Relaxed structures from a DFT study of RuCpEt(CO)2 adsorbed on Si(100)-(2×1), with one H on each dimer atom

They can include metastable forms and reference structures, such as a clean host or a free molecule. Learned potentials proposed many of the starting structures, and made any amorphous part.

A slab (C9H34O2RuSi56), relaxed in r2SCAN+rVV10 with the first 32 atoms held:
102
Lattice="10.8715 0 0 0 10.8715 0 0 0 31" pbc="T T F"
H 0.806 0.806 5.006
H 6.239 0.804 5
H 1.912 1.912 5.006
H 7.35 1.914 5
H 3.524 3.524 5.006
H 8.957 3.522 5
H 4.63 4.63 5.006
H 10.068 4.632 5
H 0.804 6.239 5
H 6.242 6.242 5.006
H 7.348 7.348 5.006
H 1.914 7.35 5
H 3.522 8.957 5
H 8.959 8.959 5.006
H 4.632 10.068 5
H 10.066 10.066 5.006
Si 0 0 5.928
Si 5.436 0 5.928
Si 2.718 2.718 5.928
Si 8.154 2.718 5.928
Si 0 5.436 5.928
Si 5.436 5.436 5.928
Si 2.718 8.154 5.928
Si 8.154 8.154 5.928
Si 4.077 1.359 7.287
Si 9.513 1.359 7.287
Si 1.359 4.077 7.287
Si 6.795 4.077 7.287
Si 4.077 6.795 7.287
Si 9.513 6.795 7.287
Si 1.359 9.513 7.287
Si 6.795 9.513 7.287
Si 8.131 0.023 8.644
Si 5.458 2.696 8.644
Si 10.849 2.742 8.643
Si 8.177 5.414 8.642
Si 2.694 5.461 8.645
Si 0.024 8.131 8.644
Si 5.411 8.178 8.644
Si 2.741 10.848 8.643
Si 1.358 1.357 9.916
Si 4.077 4.079 9.918
Si 6.794 6.795 9.915
Si 9.514 9.513 9.919
Si 6.792 1.358 10.083
Si 9.514 4.08 10.081
Si 1.363 6.8 10.087
Si 4.071 9.51 10.085
Si 2.717 2.716 11.229
Si 5.434 5.44 11.234
Si 8.151 8.155 11.23
Si 0.004 10.87 11.236
Si 8.154 2.72 11.477
Si 0.002 5.441 11.482
Si 2.716 8.156 11.499
Si 5.43 10.869 11.482
Si 9.586 1.287 12.717
Si 3.995 1.431 12.723
Si 1.435 4.001 12.718
Si 6.721 4.152 12.717
Si 4.159 6.721 12.735
Si 9.436 6.875 12.722
Si 6.865 9.435 12.72
Si 1.28 9.594 12.742
Si 0.501 2.216 13.938
Si 4.936 3.216 13.934
Si 3.237 4.915 13.927
Si 7.649 5.94 13.936
Si 10.345 8.677 13.941
Si 8.647 10.376 13.933
Si 2.205 0.517 13.955
Si 5.952 7.644 13.951
H 0.113 2.599 15.329
H 5.308 2.846 15.334
H 2.866 5.268 15.326
H 8.025 5.557 15.332
H 10.682 8.308 15.348
H 8.27 10.752 15.329
H 2.579 0.172 15.356
H 5.609 8.02 15.353
O 2.789 8.17 15.461
H 10.72 5.56 15.721
C 2.267 7.711 16.384
C 10.859 5.536 16.792
H 1.703 4.117 17.039
H 4.476 6.072 17.178
C 0.984 4.783 17.488
H 9.264 6.906 17.53
C 10.092 6.248 17.744
Ru 1.394 7.008 17.842
H 3.795 4.846 18.239
C 4.233 5.846 18.219
C 1.227 8.717 18.527
H 5.179 5.796 18.772
C 3.312 6.893 18.821
H 3.797 7.87 18.805
C 0.819 5.034 18.877
C 10.618 5.942 19.041
O 1.103 9.781 18.951
H 1.428 4.626 19.668
H 3.089 6.665 19.866
H 10.25 6.327 19.979

A slab (C9H34O2RuSi56), relaxed in r2SCAN+rVV10 with the first 32 atoms held:
102
Lattice="10.8715 0 0 0 10.8715 0 0 0 31" pbc="T T F"
H 0.806 0.806 5.006
H 6.239 0.804 5
H 1.912 1.912 5.006
H 7.35 1.914 5
H 3.524 3.524 5.006
H 8.957 3.522 5
H 4.63 4.63 5.006
H 10.068 4.632 5
H 0.804 6.239 5
H 6.242 6.242 5.006
H 7.348 7.348 5.006
H 1.914 7.35 5
H 3.522 8.957 5
H 8.959 8.959 5.006
H 4.632 10.068 5
H 10.066 10.066 5.006
Si 0 0 5.928
Si 5.436 0 5.928
Si 2.718 2.718 5.928
Si 8.154 2.718 5.928
Si 0 5.436 5.928
Si 5.436 5.436 5.928
Si 2.718 8.154 5.928
Si 8.154 8.154 5.928
Si 4.077 1.359 7.287
Si 9.513 1.359 7.287
Si 1.359 4.077 7.287
Si 6.795 4.077 7.287
Si 4.077 6.795 7.287
Si 9.513 6.795 7.287
Si 1.359 9.513 7.287
Si 6.795 9.513 7.287
Si 8.131 0.023 8.644
Si 5.458 2.695 8.644
Si 10.849 2.741 8.643
Si 8.178 5.413 8.642
Si 2.695 5.46 8.645
Si 0.025 8.131 8.645
Si 5.411 8.178 8.644
Si 2.741 10.848 8.643
Si 1.358 1.357 9.917
Si 4.077 4.079 9.919
Si 6.795 6.795 9.915
Si 9.515 9.513 9.919
Si 6.793 1.358 10.083
Si 9.515 4.08 10.082
Si 1.363 6.8 10.087
Si 4.072 9.51 10.086
Si 2.718 2.716 11.231
Si 5.436 5.44 11.233
Si 8.152 8.154 11.23
Si 0.005 10.869 11.237
Si 8.155 2.719 11.478
Si 0.003 5.44 11.483
Si 2.717 8.156 11.499
Si 5.431 10.868 11.482
Si 9.587 1.286 12.718
Si 3.996 1.43 12.724
Si 1.436 4.001 12.721
Si 6.722 4.152 12.717
Si 4.16 6.722 12.734
Si 9.438 6.875 12.723
Si 6.867 9.434 12.721
Si 1.281 9.592 12.743
Si 0.502 2.216 13.939
Si 4.938 3.215 13.934
Si 3.241 4.916 13.927
Si 7.65 5.94 13.937
Si 10.346 8.675 13.943
Si 8.648 10.375 13.935
Si 2.206 0.516 13.955
Si 5.953 7.644 13.95
H 0.115 2.597 15.331
H 5.31 2.846 15.334
H 2.878 5.272 15.327
H 8.025 5.556 15.332
H 10.684 8.304 15.35
H 8.271 10.752 15.33
H 2.58 0.17 15.357
H 5.61 8.02 15.352
O 2.79 8.165 15.485
H 10.732 5.513 15.745
C 2.267 7.701 16.405
C 0.016 5.485 16.814
H 1.778 4.117 17.026
H 4.52 6.167 17.27
C 1.045 4.757 17.489
H 9.264 6.8 17.587
C 10.114 6.165 17.782
Ru 1.389 6.992 17.858
H 3.856 4.927 18.325
C 4.258 5.942 18.307
C 1.146 8.706 18.506
C 0.892 4.989 18.882
H 5.192 5.93 18.883
C 3.288 6.961 18.878
H 3.737 7.954 18.859
O 0.974 9.772 18.907
C 10.667 5.864 19.07
H 1.524 4.593 19.661
H 3.051 6.738 19.921
H 10.301 6.229 20.017

A slab (C9H34O2RuSi56), relaxed in r2SCAN+rVV10 with the first 32 atoms held:
102
Lattice="10.8715 0 0 0 10.8715 0 0 0 31" pbc="T T F"
H 0.806 0.806 5.006
H 6.239 0.804 5
H 1.912 1.912 5.006
H 7.35 1.914 5
H 3.524 3.524 5.006
H 8.957 3.522 5
H 4.63 4.63 5.006
H 10.068 4.632 5
H 0.804 6.239 5
H 6.242 6.242 5.006
H 7.348 7.348 5.006
H 1.914 7.35 5
H 3.522 8.957 5
H 8.959 8.959 5.006
H 4.632 10.068 5
H 10.066 10.066 5.006
Si 0 0 5.928
Si 5.436 0 5.928
Si 2.718 2.718 5.928
Si 8.154 2.718 5.928
Si 0 5.436 5.928
Si 5.436 5.436 5.928
Si 2.718 8.154 5.928
Si 8.154 8.154 5.928
Si 4.077 1.359 7.287
Si 9.513 1.359 7.287
Si 1.359 4.077 7.287
Si 6.795 4.077 7.287
Si 4.077 6.795 7.287
Si 9.513 6.795 7.287
Si 1.359 9.513 7.287
Si 6.795 9.513 7.287
Si 8.131 0.022 8.644
Si 5.458 2.695 8.644
Si 10.849 2.741 8.643
Si 8.178 5.413 8.642
Si 2.695 5.46 8.645
Si 0.025 8.13 8.645
Si 5.411 8.178 8.643
Si 2.741 10.848 8.643
Si 1.358 1.357 9.917
Si 4.077 4.078 9.919
Si 6.794 6.794 9.915
Si 9.515 9.513 9.919
Si 6.793 1.357 10.083
Si 9.515 4.079 10.082
Si 1.363 6.799 10.087
Si 4.072 9.509 10.085
Si 2.718 2.716 11.232
Si 5.435 5.44 11.233
Si 8.152 8.154 11.229
Si 0.005 10.868 11.237
Si 8.155 2.719 11.477
Si 0.003 5.439 11.484
Si 2.717 8.155 11.499
Si 5.431 10.868 11.482
Si 9.587 1.286 12.717
Si 3.996 1.429 12.724
Si 1.436 4 12.723
Si 6.722 4.151 12.715
Si 4.16 6.721 12.735
Si 9.437 6.874 12.722
Si 6.866 9.434 12.721
Si 1.281 9.591 12.742
Si 0.502 2.213 13.939
Si 4.938 3.214 13.934
Si 3.242 4.915 13.929
Si 7.649 5.938 13.934
Si 10.345 8.674 13.942
Si 8.648 10.374 13.934
Si 2.207 0.514 13.955
Si 5.953 7.644 13.951
H 0.115 2.59 15.332
H 5.311 2.845 15.333
H 2.881 5.27 15.331
H 8.025 5.551 15.328
H 10.682 8.303 15.348
H 8.271 10.751 15.33
H 2.582 0.168 15.356
H 5.61 8.017 15.354
O 2.784 8.158 15.529
H 10.767 5.467 15.677
C 2.234 7.69 16.432
C 0.003 5.446 16.752
H 1.773 4.103 17.05
H 4.462 6.181 17.402
H 9.199 6.74 17.446
C 1.011 4.734 17.477
C 10.048 6.118 17.682
Ru 1.306 6.974 17.85
H 3.772 4.94 18.438
C 4.162 5.96 18.429
C 1.008 8.687 18.479
C 0.79 4.969 18.86
H 3.595 7.969 18.949
O 0.801 9.753 18.863
C 10.546 5.829 18.995
H 5.072 5.963 19.042
C 3.156 6.971 18.953
H 1.393 4.585 19.668
H 10.132 6.19 19.923
H 2.877 6.749 19.986

A slab (C9H34O2RuSi56), relaxed in r2SCAN+rVV10 with the first 32 atoms held:
102
Lattice="10.8715 0 0 0 10.8715 0 0 0 31" pbc="T T F"
H 0.806 0.806 5.006
H 6.239 0.804 5
H 1.912 1.912 5.006
H 7.35 1.914 5
H 3.524 3.524 5.006
H 8.957 3.522 5
H 4.63 4.63 5.006
H 10.068 4.632 5
H 0.804 6.239 5
H 6.242 6.242 5.006
H 7.348 7.348 5.006
H 1.914 7.35 5
H 3.522 8.957 5
H 8.959 8.959 5.006
H 4.632 10.068 5
H 10.066 10.066 5.006
Si 0 0 5.928
Si 5.436 0 5.928
Si 2.718 2.718 5.928
Si 8.154 2.718 5.928
Si 0 5.436 5.928
Si 5.436 5.436 5.928
Si 2.718 8.154 5.928
Si 8.154 8.154 5.928
Si 4.077 1.359 7.287
Si 9.513 1.359 7.287
Si 1.359 4.077 7.287
Si 6.795 4.077 7.287
Si 4.077 6.795 7.287
Si 9.513 6.795 7.287
Si 1.359 9.513 7.287
Si 6.795 9.513 7.287
Si 8.132 0.022 8.644
Si 5.458 2.695 8.644
Si 10.85 2.741 8.643
Si 8.178 5.413 8.642
Si 2.695 5.46 8.645
Si 0.025 8.13 8.645
Si 5.411 8.177 8.644
Si 2.741 10.848 8.644
Si 1.358 1.357 9.918
Si 4.077 4.078 9.919
Si 6.795 6.794 9.915
Si 9.515 9.513 9.919
Si 6.793 1.357 10.083
Si 9.515 4.079 10.082
Si 1.363 6.798 10.088
Si 4.072 9.509 10.086
Si 2.718 2.715 11.232
Si 5.435 5.439 11.234
Si 8.152 8.153 11.23
Si 0.005 10.867 11.238
Si 8.156 2.718 11.478
Si 0.003 5.439 11.484
Si 2.717 8.155 11.499
Si 5.431 10.868 11.482
Si 9.588 1.285 12.718
Si 3.997 1.429 12.724
Si 1.437 4 12.723
Si 6.722 4.151 12.717
Si 4.16 6.721 12.735
Si 9.437 6.874 12.723
Si 6.867 9.434 12.721
Si 1.281 9.59 12.744
Si 0.503 2.212 13.94
Si 4.939 3.214 13.934
Si 3.242 4.915 13.93
Si 7.649 5.939 13.937
Si 10.346 8.673 13.945
Si 8.649 10.374 13.935
Si 2.208 0.514 13.955
Si 5.952 7.644 13.952
H 0.117 2.59 15.333
H 5.312 2.844 15.333
H 2.881 5.27 15.331
H 8.026 5.553 15.331
H 8.271 10.751 15.33
H 2.583 0.168 15.357
H 5.607 8.019 15.353
H 10.681 8.3 15.351
O 2.768 8.153 15.542
H 10.739 5.463 15.732
C 2.235 7.677 16.45
C 0.008 5.427 16.803
H 1.79 4.086 17.028
H 4.489 6.176 17.348
C 1.04 4.709 17.487
H 9.222 6.705 17.566
C 10.08 6.083 17.767
Ru 1.339 6.945 17.882
H 3.827 4.917 18.381
C 4.214 5.938 18.379
C 1.054 8.65 18.539
C 0.861 4.924 18.879
C 3.216 6.936 18.94
H 3.649 7.937 18.94
O 0.855 9.709 18.944
H 5.138 5.936 18.971
C 10.619 5.778 19.06
H 1.49 4.531 19.663
H 10.232 6.125 20.006
H 2.962 6.699 19.976

A slab (C9H34O2RuSi56), relaxed in r2SCAN+rVV10 with the first 32 atoms held:
102
Lattice="10.8715 0 0 0 10.8715 0 0 0 31" pbc="T T F"
H 0.806 0.806 5.006
H 6.239 0.804 5
H 1.912 1.912 5.006
H 7.35 1.914 5
H 3.524 3.524 5.006
H 8.957 3.522 5
H 4.63 4.63 5.006
H 10.068 4.632 5
H 0.804 6.239 5
H 6.242 6.242 5.006
H 7.348 7.348 5.006
H 1.914 7.35 5
H 3.522 8.957 5
H 8.959 8.959 5.006
H 4.632 10.068 5
H 10.066 10.066 5.006
Si 0 0 5.928
Si 5.436 0 5.928
Si 2.718 2.718 5.928
Si 8.154 2.718 5.928
Si 0 5.436 5.928
Si 5.436 5.436 5.928
Si 2.718 8.154 5.928
Si 8.154 8.154 5.928
Si 4.077 1.359 7.287
Si 9.513 1.359 7.287
Si 1.359 4.077 7.287
Si 6.795 4.077 7.287
Si 4.077 6.795 7.287
Si 9.513 6.795 7.287
Si 1.359 9.513 7.287
Si 6.795 9.513 7.287
Si 8.129 0.025 8.643
Si 5.46 2.693 8.645
Si 10.864 2.735 8.642
Si 8.166 5.418 8.644
Si 2.693 5.462 8.644
Si 0.022 8.131 8.642
Si 5.418 8.164 8.646
Si 2.738 10.859 8.644
Si 1.378 1.374 9.946
Si 4.076 4.077 9.915
Si 6.777 6.775 9.95
Si 9.51 9.513 9.915
Si 6.793 1.356 10.086
Si 9.519 4.077 10.051
Si 1.359 6.799 10.084
Si 4.079 9.515 10.06
Si 8.145 8.157 11.232
Si 0.004 10.87 11.23
Si 2.741 2.748 11.273
Si 5.41 5.401 11.278
Si 8.178 2.724 11.452
Si 10.852 5.437 11.461
Si 2.721 8.177 11.466
Si 5.422 10.86 11.476
Si 9.588 1.281 12.71
Si 4.004 1.424 12.737
Si 1.4 4.011 12.724
Si 6.754 4.127 12.723
Si 4.144 6.75 12.722
Si 9.431 6.874 12.714
Si 6.863 9.434 12.729
Si 1.285 9.595 12.728
Si 0.486 2.211 13.949
Si 7.653 5.941 13.942
Si 10.365 8.657 13.936
Si 8.664 10.362 13.931
Si 2.201 0.512 13.961
Si 5.945 7.644 13.959
Si 5.449 2.712 14.084
Si 2.783 5.372 14.053
H 6.387 1.704 14.646
H 1.901 6.24 14.884
O 3.657 4.532 15.192
H 0.067 2.59 15.33
H 8.061 5.592 15.332
H 10.733 8.281 15.333
H 8.31 10.739 15.331
H 2.573 0.131 15.356
H 5.571 8.015 15.356
C 4.683 3.724 15.509
H 8.036 3.047 15.826
H 2.261 2.701 16.443
C 7.609 2.975 16.816
H 6.779 0.902 16.877
Ru 5.423 3.622 17.246
C 6.95 1.848 17.366
C 2.338 2.978 17.495
H 2.116 4.046 17.564
H 8.063 4.982 17.692
C 4.61 5.2 17.67
C 7.62 4.004 17.8
H 3.902 1.564 17.907
H 1.547 2.441 18.031
O 4.118 6.206 17.956
C 3.699 2.628 18.058
C 6.585 2.176 18.706
C 7.012 3.486 18.984
H 3.729 2.825 19.132
H 6.045 1.531 19.381
H 6.867 4.023 19.909
